Relaxed point defects in SnMo6Se8 (R-3)

Each is one defect in a periodic cell, named by the atoms that it adds and removes. Nearby atoms may have rearranged, and its site needn't be the most stable one. Unless it was free, the lattice is the bulk crystal's, which may come from another functional.

One Se vacancy (Mo24Se31Sn4), relaxed in r2SCAN+rVV10:
59
Lattice="0 11.0169 3.9706 9.5409 -5.5084 3.9706 9.5409 5.5084 -3.9706" pbc="T T T"
Sn 9.542 5.507 -1.882
Se 7.837 2.586 -1.045
Se 12.923 5.494 -1.045
Se 7.862 8.444 -1.045
Mo 5.455 1.395 -0.918
Mo 14.983 1.386 -0.873
Mo 3.249 2.856 -0.872
Mo 12.749 2.865 -0.864
Mo 15.146 4.027 -0.918
Mo 5.648 4.051 -0.864
Mo 10.225 9.608 -0.864
Mo 8.021 11.104 -0.918
Mo 10.389 12.283 -0.873
Se 6.506 -0.298 0.949
Mo 8.684 4.286 0.868
Mo 11.027 5.377 0.868
Se 16.086 5.783 0.949
Mo 8.91 6.861 0.867
Se 6.03 11.039 0.949
Se 16.097 -0.28 1.001
Se 1.249 2.724 1.001
Se 10.762 2.771 0.991
Se 6.56 5.819 0.991
Se 11.3 7.934 0.991
Se 11.276 14.08 1.001
Se 4.798 2.765 1.1
Se 14.288 2.774 1.1
Se 9.536 10.986 1.1
Se 9.57 -0.002 2.851
Se 4.753 8.237 2.851
Se 14.298 8.289 2.851
Se 7.734 -3.002 2.96
Se 13.075 0.004 3
Se 7.778 3.045 2.969
Se 3.007 5.199 2.999
Se 12.554 5.213 2.97
Se 17.814 8.199 2.959
Se 8.288 8.266 2.969
Se 3.074 11.328 2.96
Se 12.54 11.321 2.999
Mo 10.188 4.137 3.112
Mo 8.029 5.632 3.112
Mo 10.403 6.754 3.113
Sn 14.081 2.783 3.96
Sn 4.905 2.937 3.96
Sn 9.63 10.801 3.96
Mo 8.698 -1.29 4.827
Mo 8.874 1.368 4.827
Mo 13.459 7.001 4.827
Mo 6.288 8.155 4.826
Mo 15.849 8.178 4.827
Mo 4.074 9.637 4.827
Mo 11.079 -0.134 4.864
Mo 3.885 6.996 4.863
Mo 13.657 9.661 4.864
Se 11.281 2.458 4.972
Se 6.029 5.525 4.972
Se 11.312 8.541 4.972
Se 9.54 5.508 5.141
